Relaxed surfaces of La3Zn22 (I41/amd)

Miller indices refer to the conventional cell with roughly a = 8.9 Å, c = 21.2 Å. A slab's termination, or an adsorbate's site, needn't be the most stable one. Unless it was free, the lattice is the bulk crystal's, which may come from another functional.

A (323) slab (30 La and 220 Zn atoms), relaxed in r2SCAN+rVV10 with the first 82 atoms held:
250
Lattice="17.4935 0 0 6.9933 20.3195 0 0 0 27.207" pbc="T T F"
Zn 18.888 6.147 11.492
Zn 4.103 6.319 11.6
Zn 20.491 14.425 11.563
Zn 11.941 14.611 11.614
Zn 19.331 16.765 11.633
Zn 12.314 2.35 11.696
Zn 11.066 7.023 11.732
La 17.887 19.648 11.701
Zn 16.896 4.299 11.818
Zn 6.985 12.469 11.75
Zn 9.649 13.125 11.777
La 13.796 5.414 12.012
Zn 9.952 18.611 11.999
Zn 15.123 8.411 12.054
Zn 13.915 16.6 12.111
Zn 5.888 4.549 12.298
Zn 4.79 8.837 12.443
Zn 19.02 10.418 12.355
Zn 17.91 14.594 12.452
Zn 9.86 2.492 12.568
Zn 8.803 10.709 12.684
Zn 21.923 16.466 12.692
Zn 13.831 0.435 12.837
Zn 7.693 14.885 12.781
Zn 12.798 8.702 13.025
Zn 16.761 6.692 13.136
Zn 11.59 16.892 13.082
La 12.917 19.889 13.124
Zn 2.824 0.684 13.317
Zn 7.406 2.634 13.44
La 8.826 5.654 13.435
Zn 17.064 12.178 13.359
Zn 19.728 12.834 13.386
Zn 15.647 18.28 13.404
Zn 7.382 8.538 13.503
Zn 14.772 10.692 13.522
Zn 22.61 18.984 13.536
Zn 6.222 10.878 13.573
Zn 7.824 19.156 13.644
La 16.896 1.678 13.702
Zn 11.598 4.03 13.712
Zn 5.565 6.709 13.724
Zn 10.145 8.71 13.69
Zn 17.026 9.388 13.735
La 11.728 11.74 13.746
Zn 15.622 15.484 13.744
Zn 9.062 16.869 13.724
Zn 17.809 16.869 13.724
Zn 19.995 18.253 13.704
Zn 18.479 4.708 13.758
Zn 10.299 14.581 13.804
Zn 4.909 2.539 13.875
Zn 13.852 2.726 13.926
Zn 3.748 4.879 13.945
Zn 13.007 14.753 13.911
La 19.798 7.763 14.013
Zn 3.724 10.784 14.008
Zn 19.971 15.457 14.044
Zn 8.896 0.584 14.062
Zn 11.56 1.239 14.088
Zn 8.307 12.733 14.13
Zn 11.863 6.726 14.311
La 5.207 13.848 14.324
Zn 15.826 4.715 14.422
Zn 6.534 16.845 14.366
Zn 14.793 12.983 14.61
Zn 10.431 18.852 14.667
Zn 2.328 2.709 14.764
Zn 13.694 17.271 14.755
Zn 18.764 10.926 14.88
Zn 6.34 4.581 15.004
Zn 17.707 19.143 14.996
Zn 9.604 3 15.093
Zn 5.242 8.869 15.149
Zn 21.703 17.137 15.337
Zn 13.501 5.007 15.394
La 14.828 8.004 15.435
Zn 8.172 15.126 15.448
Zn 11.728 9.119 15.629
Zn 1.482 0.293 15.671
Zn 4.146 0.949 15.697
Zn 17.558 6.395 15.715
Zn 16.452 6.011 8.049
Zn 11.785 12.482 8.134
Zn 14.479 18.436 8.327
Zn 11.123 20.078 8.304
Zn 15.45 13.925 8.379
Zn 3.031 3.797 8.511
La 12.697 3.103 8.62
Zn 11.316 0.021 8.731
Zn 6.109 10.215 8.709
Zn 19.429 12.318 8.685
La 15.52 9.032 8.768
Zn 14.109 11.81 8.803
Zn 15.456 1.407 8.944
Zn 4.832 2.146 8.931
Zn 9.452 4.13 8.872
Zn 14.087 6.056 8.913
Zn 12.186 10.098 8.905
Zn 6.116 15.454 8.857
Zn 8.809 16.373 8.934
Zn 8.839 0.07 9.035
Zn 2.125 1.325 9.016
Zn 7.495 2.278 9.011
La 6.044 5.116 9.039
Zn 18.324 7.467 9.031
Zn 16.843 11.973 9.018
Zn 6.179 12.784 8.997
Zn 21.361 14.024 8.992
Zn 16.959 18.035 9.047
Zn 6.953 20.189 9.032
Zn 7.587 8.207 9.144
Zn 13.03 14.473 9.085
La 18.338 15.177 9.128
Zn 9.09 18.896 9.139
Zn 22.175 18.963 9.083
Zn 10.37 8.308 9.252
La 8.995 11.229 9.345
Zn 15.031 16.215 9.312
Zn 19.566 18.172 9.309
Zn 15.648 4.028 9.417
Zn 18.223 4.669 9.373
Zn 11.59 5.981 9.359
Zn 2.983 6.147 9.355
Zn 10.491 14.34 9.356
Zn 18.515 10.133 9.6
Zn 6.303 0.019 9.671
Zn 21.406 16.469 9.743
La 11.87 17.353 9.747
Zn 4.994 8.159 9.752
Zn 10.141 2.002 9.964
Zn 13.418 0.413 10.059
Zn 8.968 6.226 10.089
Zn 8.006 14.263 10.095
Zn 17.478 2.253 10.282
Zn 12.967 8.031 10.253
Zn 16.263 6.511 10.561
Zn 20.18 8.486 10.72
Zn 11.892 12.256 10.694
Zn 3.924 0.337 10.847
La 4.046 11.466 10.853
Zn 14.893 18.623 10.934
Zn 8.096 3.787 11.078
Zn 18.317 12.576 11.075
La 6.913 17.529 11.097
Zn 10.836 4.387 11.15
Zn 6.789 9.886 11.218
Zn 13.682 10.479 11.159
Zn 5.488 14.501 11.227
Zn 15.994 0.063 11.253
Zn 1.241 0.213 11.343
Zn 5.843 2.258 11.259
Zn 14.828 2.476 11.313
Zn 11.073 9.839 11.346
Zn 16.373 10.678 11.313
Zn 8.143 0.966 11.393
Zn 6.709 7.026 11.407
Zn 8.902 8.447 11.417
Zn 17.674 8.441 11.41
La 14.955 13.531 11.411
Zn 9.69 15.893 11.434
Zn 16.553 16.58 11.394
Zn 21.133 18.578 11.397
La 2.783 3.269 11.502
La 17.707 14.113 15.683
Zn 7.025 7.133 15.846
Zn 16.309 11.096 15.768
Zn 16.298 17.001 15.832
Zn 23.683 19.134 15.779
Zn 9.701 7.292 15.891
La 8.334 10.182 15.945
Zn 15.142 19.302 15.891
Zn 2.238 4.976 16.041
Zn 10.985 5.01 16.016
Zn 4.426 6.401 16.044
Zn 20.467 12.446 16.033
Zn 14.489 15.168 16.046
Zn 19.061 17.166 16.047
Zn 8.433 17.819 15.992
La 20.636 20.206 16.029
Zn 12.254 2.745 16.131
Zn 17.57 3.566 16.085
Zn 13.796 10.948 16.108
Zn 5.282 11.188 16.141
Zn 9.921 13.177 16.065
Zn 14.96 2.932 16.229
Zn 4.347 3.539 16.239
Zn 12.623 13.354 16.215
Zn 12.641 19.235 16.218
Zn 17.783 9.044 16.31
La 11.206 16.212 16.34
Zn 10.294 0.845 16.366
Zn 20.538 9.64 16.367
Zn 20.703 15.119 16.482
La 7.085 1.946 16.577
Zn 8.425 4.928 16.67
Zn 7.182 13.274 16.878
Zn 16.775 1.13 17.016
Zn 15.655 5.392 17.164
Zn 12.321 6.99 17.16
Zn 11.124 11.095 17.245
Zn 10.122 19.447 17.35
Zn 19.679 7.197 17.369
Zn 15.187 13.007 17.385
Zn 18.489 11.426 17.475
Zn 6.147 5.282 17.703
Zn 4.798 13.428 17.715
La 6.256 16.38 17.723
Zn 14.207 17.274 17.7
Zn 10.102 3.312 17.835
Zn 10.409 8.67 18.016
Zn 12.996 9.362 18.001
Zn 7.642 19.356 18.012
La 2.133 2.19 18.105
Zn 8.129 7.281 18.107
Zn 17.083 7.439 18.104
Zn 8.992 14.779 18.135
Zn 16.038 15.566 18.131
Zn 20.58 17.581 18.115
Zn 18.262 5.115 18.197
Zn 3.559 5.221 18.311
Zn 10.267 5.966 18.298
La 17.287 18.582 18.326
Zn 22.647 19.381 18.267
Zn 4.939 0.633 18.446
Zn 11.761 1.466 18.421
Zn 14.575 7.417 18.42
La 5.09 8.324 18.405
Zn 21.176 11.154 18.427
Zn 8.961 12.145 18.406
Zn 19.782 13.357 18.389
Zn 11.158 13.525 18.401
Zn 13.425 14.773 18.354
Zn 18.611 15.72 18.37
Zn 16.458 3.312 18.469
Zn 6.326 11.354 18.453
Zn 13.164 11.956 18.505
Zn 9.262 17.33 18.515
Zn 14.251 19.722 18.461
Zn 14.666 1.598 18.55
La 13.128 4.367 18.644
Zn 19.202 9.309 18.573
Zn 12.01 18.291 18.59
Zn 5.008 3.198 18.735
Zn 17.301 13.403 18.684
Zn 9.185 1.119 18.766
La 15.958 10.326 18.838
Zn 8.124 9.646 18.917
Zn 20.193 19.878 19.015
Zn 21.051 15.364 19.062

A (104) slab (30 La and 220 Zn atoms), relaxed in r2SCAN+rVV10 with the first 70 atoms held:
250
Lattice="8.8252 0 0 0 41.1266 0 0 0 26.8996" pbc="T T F"
Zn 0.916 24.727 11.39
Zn 3.496 24.727 11.39
Zn 5.301 19.64 11.479
Zn 7.936 19.64 11.479
Zn 6.619 7.913 11.629
Zn 2.206 2.849 11.704
Zn 6.619 13.338 12.052
Zn 6.619 2.31 12.208
Zn 2.206 8.227 12.155
Zn 2.206 12.639 12.288
Zn 6.619 17.589 12.348
Zn 2.206 38.152 12.348
Zn 2.206 22.538 12.408
Zn 2.206 26.95 12.541
Zn 6.619 32.867 12.488
Zn 6.619 21.839 12.644
Zn 2.206 32.328 12.992
Zn 6.619 27.265 13.067
Zn 5.301 15.538 13.217
Zn 7.936 15.538 13.217
Zn 0.916 10.45 13.306
Zn 3.496 10.45 13.306
La 6.619 5.379 13.422
La 2.206 15.66 13.422
Zn 0.146 28.58 13.434
Zn 4.266 28.58 13.434
Zn 4.608 31.094 13.44
Zn 8.63 31.094 13.44
Zn 4.465 33.825 13.424
Zn 8.773 33.825 13.424
Zn 4.465 38.943 13.386
Zn 8.773 38.943 13.386
La 2.206 0.272 13.48
Zn 0.146 2.899 13.472
Zn 4.266 2.899 13.472
La 2.206 5.448 13.538
Zn 4.559 7.928 13.488
Zn 8.679 7.928 13.488
La 6.619 10.554 13.48
Zn 0.052 18.128 13.536
Zn 4.361 18.128 13.536
Zn 0.195 20.859 13.52
Zn 4.218 20.859 13.52
Zn 4.559 23.373 13.526
Zn 8.679 23.373 13.526
Zn 0 25.976 13.48
Zn 4.413 25.976 13.48
La 6.619 36.293 13.538
Zn 0.052 13.01 13.574
Zn 4.361 13.01 13.574
Zn 5.329 0.376 13.654
Zn 7.909 0.376 13.654
Zn 0.889 36.415 13.743
Zn 3.524 36.415 13.743
Zn 2.206 24.688 13.893
Zn 6.619 19.625 13.968
Zn 2.206 30.114 14.316
Zn 6.619 25.003 14.419
Zn 2.206 19.086 14.472
Zn 6.619 13.801 14.612
Zn 6.619 29.415 14.552
Zn 2.206 34.364 14.612
Zn 6.619 39.314 14.672
Zn 6.619 2.599 14.805
Zn 2.206 8.517 14.752
Zn 2.206 38.615 14.908
Zn 2.206 2.914 15.331
Zn 6.619 7.978 15.256
Zn 0.889 32.313 15.481
Zn 3.524 32.313 15.481
Zn 2.206 4.609 8.021
Zn 6.619 24.941 8.14
Zn 6.619 40.233 8.238
Zn 6.619 29.617 8.327
Zn 2.206 29.713 8.265
Zn 2.206 34.853 8.266
Zn 6.619 32.26 8.641
Zn 2.206 39.888 8.556
Zn 5.256 22.914 8.663
Zn 7.982 22.914 8.663
Zn 6.619 34.84 8.671
Zn 6.619 37.43 8.749
Zn 4.433 0.185 8.912
Zn 8.804 0.185 8.912
Zn 4.425 5.349 8.892
Zn 8.812 5.349 8.892
La 2.206 7.89 8.941
Zn 0.124 10.45 8.943
Zn 4.289 10.45 8.943
La 6.619 13.039 8.909
Zn 0.895 18.03 8.876
Zn 3.518 18.03 8.876
La 2.206 23.261 8.93
Zn 2.206 32.295 8.928
Zn 0 33.542 8.878
Zn 4.412 33.542 8.878
Zn 4.474 38.719 8.902
Zn 8.764 38.719 8.902
La 6.619 2.634 8.979
La 2.206 13.042 8.985
Zn 4.529 15.599 8.987
Zn 8.708 15.599 8.987
La 6.619 18.152 8.956
Zn 0.075 28.406 9.003
Zn 4.338 28.406 9.003
Zn 4.424 30.979 8.967
Zn 8.813 30.979 8.967
Zn 4.42 36.139 8.963
Zn 8.818 36.139 8.963
Zn 0.881 2.744 9.098
Zn 3.531 2.744 9.098
Zn 0.084 20.532 9.063
Zn 4.329 20.532 9.063
Zn 0.001 25.677 9.055
Zn 4.411 25.677 9.055
Zn 2.206 37.43 9.107
Zn 5.331 7.896 9.154
Zn 7.906 7.896 9.154
Zn 6.619 27.201 9.267
Zn 2.206 26.738 9.644
Zn 6.619 21.301 10.043
Zn 2.206 0.779 10.116
Zn 6.619 5.69 10.115
Zn 6.619 10.097 10.066
Zn 2.206 16.098 10.152
Zn 2.206 5.137 10.508
Zn 2.206 10.491 10.745
Zn 6.619 15.578 10.699
Zn 0.87 39.881 11.048
Zn 3.543 39.881 11.048
Zn 4.592 11.812 11.126
Zn 8.645 11.812 11.126
Zn 0.068 22.17 11.126
Zn 4.345 22.17 11.126
Zn 5.333 34.76 11.078
Zn 7.905 34.76 11.078
Zn 4.637 4.037 11.219
Zn 8.6 4.037 11.219
Zn 0.211 14.3 11.163
Zn 4.201 14.3 11.163
Zn 0.038 17.034 11.229
Zn 4.374 17.034 11.229
Zn 4.576 27.251 11.231
Zn 8.661 27.251 11.231
La 2.206 29.766 11.201
Zn 0.162 32.294 11.221
Zn 4.25 32.294 11.221
La 2.206 34.895 11.236
La 6.619 39.944 11.234
Zn 4.487 1.331 11.255
Zn 8.751 1.331 11.255
Zn 0.134 6.586 11.29
Zn 4.278 6.586 11.29
Zn 4.418 9.217 11.251
Zn 8.82 9.217 11.251
La 2.206 19.499 11.296
La 6.619 24.6 11.292
La 6.619 29.842 11.302
Zn 4.444 37.334 11.277
Zn 8.794 37.334 11.277
La 2.206 22.091 15.647
Zn 5.338 27.22 15.566
Zn 7.9 27.22 15.566
Zn 0.002 1.61 15.714
Zn 4.41 1.61 15.714
Zn 4.613 4.239 15.656
Zn 8.624 4.239 15.656
Zn 0.232 6.774 15.665
Zn 4.181 6.774 15.665
Zn 0.075 9.511 15.668
Zn 4.337 9.511 15.668
La 2.206 12.009 15.731
Zn 0.044 14.618 15.686
Zn 4.368 14.618 15.686
La 6.619 17.054 15.732
Zn 4.581 19.666 15.748
Zn 8.657 19.666 15.748
Zn 0.165 24.707 15.732
Zn 4.248 24.707 15.732
La 2.206 27.342 15.716
La 6.619 32.436 15.69
Zn 4.452 34.914 15.731
Zn 8.785 34.914 15.731
La 6.619 22.203 15.758
Zn 4.49 29.803 15.8
Zn 8.748 29.803 15.8
Zn 4.626 37.651 15.793
Zn 8.611 37.651 15.793
Zn 0.177 40.138 15.827
Zn 4.236 40.138 15.827
Zn 5.286 12.061 15.913
Zn 7.952 12.061 15.913
Zn 0.918 17.202 15.888
Zn 3.494 17.202 15.888
Zn 6.619 0.323 16.205
Zn 2.206 36.371 16.266
Zn 2.206 5.136 16.802
Zn 6.619 5.848 16.756
Zn 6.619 35.861 16.806
Zn 2.206 0.742 16.901
Zn 6.619 10.008 16.877
Zn 2.206 30.623 16.97
Zn 6.619 25.257 17.331
Zn 2.206 24.81 17.689
Zn 0.918 2.961 17.792
Zn 3.494 2.961 17.792
Zn 5.296 7.992 17.762
Zn 7.941 7.992 17.762
La 2.206 8.167 17.94
Zn 6.619 14.536 17.904
Zn 0.078 26.33 17.915
Zn 4.335 26.33 17.915
Zn 4.482 31.4 17.891
Zn 8.755 31.4 17.891
Zn 4.525 0.375 18.016
Zn 8.713 0.375 18.016
La 6.619 2.919 17.978
Zn -0.001 5.511 17.971
Zn 4.413 5.511 17.971
Zn 0.025 10.6 18.035
Zn 4.388 10.6 18.035
Zn 0.065 13.23 18.05
Zn 4.348 13.23 18.05
Zn 0.009 15.823 18.001
Zn 4.404 15.823 18.001
Zn 6.619 19.689 18.022
Zn 0.015 21.01 17.998
Zn 4.397 21.01 17.998
Zn 4.473 23.6 17.977
Zn 8.765 23.6 17.977
La 6.619 28.691 18.012
La 2.206 33.785 18.005
Zn 0.123 36.355 17.969
Zn 4.29 36.355 17.969
La 2.206 38.923 18.049
La 6.619 38.917 17.965
Zn 0.002 18.428 18.094
Zn 4.41 18.428 18.094
Zn 5.308 33.935 18.091
Zn 7.929 33.935 18.091
Zn 2.206 14.528 18.189
Zn 0.849 28.842 18.166
Zn 3.563 28.842 18.166
Zn 2.206 17.128 18.303
Zn 2.206 19.716 18.329
Zn 6.619 12.069 18.373
Zn 2.206 22.376 18.627
Zn 2.206 11.69 18.718
Zn 6.619 17.13 18.705
Zn 6.619 22.299 18.697

A (215) slab (24 La and 176 Zn atoms), relaxed in r2SCAN+rVV10 with the first 76 atoms held:
200
Lattice="17.4935 0 0 -6.3631 16.2952 0 0 0 27.1829" pbc="T T F"
Zn 0.79 7.638 11.55
Zn 7.378 0.703 11.62
Zn 6.329 15.86 11.618
La 0.597 4.372 11.747
Zn 3.621 15.946 11.801
Zn 0.101 0.995 11.948
Zn 5.693 9.068 11.88
Zn 0.338 10.321 11.9
Zn 11.626 1.829 12.029
Zn 8.346 9.727 11.965
Zn 2.93 9.234 12.072
La 11.052 13.959 12.061
Zn 2.682 1.858 12.22
Zn 5.18 2.301 12.178
Zn 7.634 3.15 12.422
La 10.376 7.252 12.375
Zn 10.671 10.657 12.369
Zn -4.295 11.298 12.422
Zn 4.452 11.298 12.422
Zn -1.767 11.938 12.474
La -1.471 15.344 12.468
Zn 12.585 4.442 12.623
Zn 10.088 3.999 12.665
Zn 3.641 4.471 12.814
La -2.147 8.636 12.782
Zn 5.974 13.361 12.771
Zn 15.166 5.305 12.895
Zn 8.566 12.274 12.943
Zn 0.558 12.868 12.878
Zn 5.283 6.649 13.042
Zn 3.211 13.527 12.963
La 14.67 1.928 13.096
Zn 7.889 5.597 13.223
Zn 2.575 6.736 13.225
Zn 8.114 14.957 13.293
Zn 9.333 1.493 13.486
Zn -3.669 13.493 13.642
Zn 1.629 15.405 13.598
Zn -4.444 16.156 13.585
Zn 7.411 8.218 13.777
Zn 6.614 10.814 13.785
Zn 2.265 11.115 13.794
Zn -0.039 6.483 13.932
Zn 13.105 6.784 13.94
Zn 1.113 8.799 13.863
Zn 12.309 9.38 13.949
Zn 6.67 1.442 14.14
Zn 0.597 2.193 14.128
Zn 5.895 4.105 14.084
Zn 10.386 16.105 14.24
Zn 11.605 2.64 14.432
Zn -0.349 10.862 14.5
Zn 11.83 12 14.502
La 5.049 15.669 14.63
Zn -3.057 10.949 14.683
Zn -0.985 4.071 14.762
Zn 1.668 4.73 14.848
Zn 11.153 5.323 14.783
Zn 4.554 12.293 14.83
La 4.373 8.962 14.944
Zn -1.415 13.127 14.912
Zn 13.745 4.236 14.955
Zn 7.135 13.156 15.103
Zn 9.632 13.598 15.06
La 3.697 2.254 15.258
Zn 3.993 5.66 15.252
Zn -2.226 6.3 15.304
Zn 6.521 6.3 15.304
Zn -5.408 14.448 15.304
Zn 9.048 6.94 15.356
La 9.344 10.346 15.35
Zn -2.954 15.297 15.548
Zn -0.456 15.74 15.505
La 8.668 3.638 15.664
Zn -0.704 8.364 15.653
Zn 8.094 15.768 15.697
Zn -1.388 7.334 8.022
Zn -2.375 9.951 8.023
Zn 8.804 4.62 8.144
Zn 4.552 4.764 8.139
Zn 9.586 2.132 8.211
Zn 3.251 2.569 8.191
Zn 14.68 3.225 8.343
Zn 2.206 0.313 8.393
Zn 15.259 0.639 8.371
Zn 1.79 14.105 8.399
Zn -3.576 12.199 8.526
Zn 12.568 9.838 8.597
Zn 2.548 11.586 8.57
Zn 0.713 2.449 8.686
Zn 1.972 4.719 8.709
Zn -0.728 4.76 8.724
Zn 14.199 5.693 8.681
Zn 7.404 12.763 8.748
La 7.196 9.364 8.877
Zn 6.743 5.947 8.951
Zn -5.119 14.18 9.007
Zn 7.061 15.322 8.993
La 6.626 2.622 9.133
Zn 9.623 14.239 9.109
Zn 0.837 6.869 9.165
Zn -2.515 14.782 9.188
Zn 9.288 6.911 9.322
Zn 11.779 7.328 9.34
Zn 8.771 0.035 9.371
Zn 17.48 0.014 9.5
Zn 11.279 0.611 9.515
La -0.421 12.296 9.489
Zn -0.111 15.624 9.498
La 11.564 4.114 9.589
Zn 14.23 8.116 9.571
Zn 1.782 9.452 9.701
Zn -0.705 9.076 9.8
Zn 11.676 11.801 9.84
Zn 10.241 9.402 9.867
Zn 4.299 10.263 9.943
La 4.539 13.614 9.87
Zn 4.164 0.984 10.037
Zn 13.532 1.64 10.053
Zn 16.219 2.229 10.246
La 3.879 6.938 10.196
Zn 9.175 11.667 10.258
Zn 3.659 3.633 10.485
Zn -2.834 10.62 10.481
Zn -1.477 6.464 10.641
Zn 9.361 2.21 10.819
Zn 14.635 4.132 10.789
Zn 8.587 4.863 10.751
Zn 6.601 11.473 11.015
Zn -3.433 13.231 10.96
Zn 7.85 13.795 11.041
Zn -4.209 15.871 10.994
Zn 8.937 16.104 10.964
Zn 1.542 14.402 11.104
Zn 7.239 7.182 11.18
Zn 12.546 9.142 11.233
Zn 2.282 11.82 11.156
Zn 5.93 4.779 11.324
Zn 13.337 6.433 11.265
Zn 8.508 0.382 15.756
Zn 1.881 7.23 15.821
Zn 11.398 7.831 15.773
Zn 16.101 1.675 15.943
Zn 14.063 8.519 15.86
La 1.653 13.265 15.927
Zn 13.407 1.768 16.049
Zn 1.217 0.555 16.091
Zn 1.441 9.983 16.091
Zn 12.43 10.329 16.409
Zn 6.356 11.101 16.359
Zn -3.698 12.801 16.421
Zn 7.137 8.463 16.457
Zn 0.697 3.201 16.698
Zn 11.875 3.787 16.67
Zn 5.688 4.318 16.653
Zn -0.079 5.806 16.717
Zn 13.153 6.104 16.765
Zn 6.452 1.668 16.891
Zn 10.812 1.463 16.993
Zn 11.087 12.758 17.032
Zn 10.349 15.387 17.016
Zn 3.68 11.036 17.141
Zn 5.149 13.606 17.119
Zn 4.99 6.968 17.377
Zn -1.483 14.046 17.445
Zn 10.559 5.938 17.5
La -1.705 10.704 17.594
Zn 3.467 15.471 17.657
Zn 6.184 15.95 17.671
Zn 4.491 0.251 17.77
Zn 8.021 5.819 17.778
Zn -2.038 7.37 17.755
Zn 9.422 8.176 17.831
La 15.22 3.988 17.879
Zn 2.906 8.54 17.876
Zn 0.764 15.56 17.949
Zn 0.441 8.139 17.981
Zn 14.857 0.63 18.11
La 8.224 13.473 18.123
Zn 2.347 1.834 18.178
La 2.59 5.226 18.195
Zn 5.288 9.352 18.203
Zn -0.124 1.27 18.263
Zn 8.624 1.338 18.281
Zn 10.31 10.666 18.323
Zn 4.71 2.812 18.446
Zn 7.773 10.202 18.365
Zn 1.438 10.695 18.492
La -4.442 14.91 18.531
Zn 12.751 2.187 18.644
Zn 7.377 3.435 18.635
Zn 10.022 3.528 18.551
Zn 12.73 11.56 18.581
Zn 3.096 13.019 18.609
Zn 0.396 12.974 18.706
La 12.479 8.26 18.821
Zn 5.615 11.767 18.789
Zn 12.323 4.748 18.998
Zn 6.991 7.696 18.986
Zn 5.761 5.251 19.052

A (112) slab (12 La and 88 Zn atoms), relaxed in r2SCAN+rVV10 with the first 40 atoms held:
100
Lattice="12.2579 0 0 0 12.4807 0 0 0 25.8204" pbc="T T F"
Zn 5.545 8.732 10.891
Zn 11.674 9.989 10.891
Zn 10.382 1.7 11.131
Zn 4.253 4.54 11.131
Zn 2.426 0.648 11.187
Zn 8.555 5.592 11.187
Zn 10.314 7.66 11.246
Zn 4.185 11.061 11.246
Zn 2.775 8.712 11.394
Zn 8.904 10.009 11.394
Zn 8.289 0.138 11.944
La 5.393 1.56 11.883
La 11.522 4.68 11.883
Zn 2.16 6.102 11.944
Zn 8.369 2.982 11.991
Zn 2.24 3.258 11.991
Zn 0.393 7.867 12.388
Zn 6.522 10.854 12.388
Zn 4.597 6.869 12.494
Zn 10.726 11.852 12.494
Zn 0.25 1.493 12.629
Zn 6.379 4.747 12.629
La 7.605 7.8 13.191
Zn 4.54 9.361 13.191
Zn 10.669 9.361 13.191
La 1.476 10.921 13.191
Zn 2.702 1.493 13.753
Zn 8.831 4.747 13.753
Zn 10.613 6.869 13.888
Zn 4.484 11.852 13.888
Zn 2.559 7.867 13.995
Zn 8.688 10.854 13.995
Zn 6.921 0.138 14.439
Zn 6.841 2.982 14.392
Zn 0.712 3.258 14.392
Zn 0.792 6.102 14.439
La 9.817 1.56 14.5
La 3.688 4.68 14.5
Zn 0.177 8.712 14.989
Zn 6.306 10.009 14.989
Zn 1.433 3.064 7.837
Zn 7.562 3.176 7.837
La 10.809 1.584 7.863
La 4.68 4.656 7.863
Zn 1.475 0.533 8.472
Zn 7.604 5.708 8.472
Zn 5.755 7.742 8.46
Zn 11.884 10.979 8.46
Zn 5.737 1.673 8.684
Zn 11.866 4.568 8.684
Zn 10.011 9.3 9.031
Zn 3.882 9.421 9.031
Zn 10.083 6.312 9.145
La 0.727 7.721 9.132
La 6.856 11 9.132
Zn 3.954 12.409 9.145
Zn 3.311 2.446 9.501
Zn 9.44 3.794 9.501
Zn 8.109 1.443 9.702
Zn 1.98 4.798 9.702
Zn 3.658 6.833 9.789
Zn 7.997 7.987 9.808
Zn 1.868 10.735 9.808
Zn 9.787 11.889 9.789
Zn 0.53 2.452 10.173
Zn 6.659 3.788 10.173
Zn 6.125 6.257 10.547
Zn 12.254 12.464 10.547
Zn 0.512 0.625 15.123
Zn 6.641 5.615 15.123
Zn 4.88 7.67 15.134
Zn 11.009 11.051 15.134
Zn 4.804 1.774 15.392
Zn 10.933 4.467 15.392
Zn 9.579 8.781 15.41
Zn 3.45 9.94 15.41
Zn 2.957 0.011 15.809
Zn 9.085 6.23 15.809
Zn 2.35 2.514 16.442
Zn 8.479 3.727 16.442
Zn 7.181 8.004 16.521
Zn 1.052 10.717 16.521
Zn 11.542 6.755 16.618
Zn 5.413 11.966 16.618
Zn 7.107 1.485 16.65
Zn 0.978 4.755 16.65
Zn 11.957 2.439 16.863
Zn 5.828 3.801 16.863
Zn 5.128 6.369 17.26
La 2.204 7.773 17.265
Zn 11.323 9.349 17.3
Zn 5.194 9.372 17.3
La 8.333 10.948 17.265
Zn 11.257 12.352 17.26
Zn 9.495 1.595 17.499
Zn 3.366 4.645 17.499
Zn 1.396 0.517 17.738
Zn 7.525 5.723 17.738
Zn 9.421 7.787 17.802
Zn 3.292 10.934 17.802
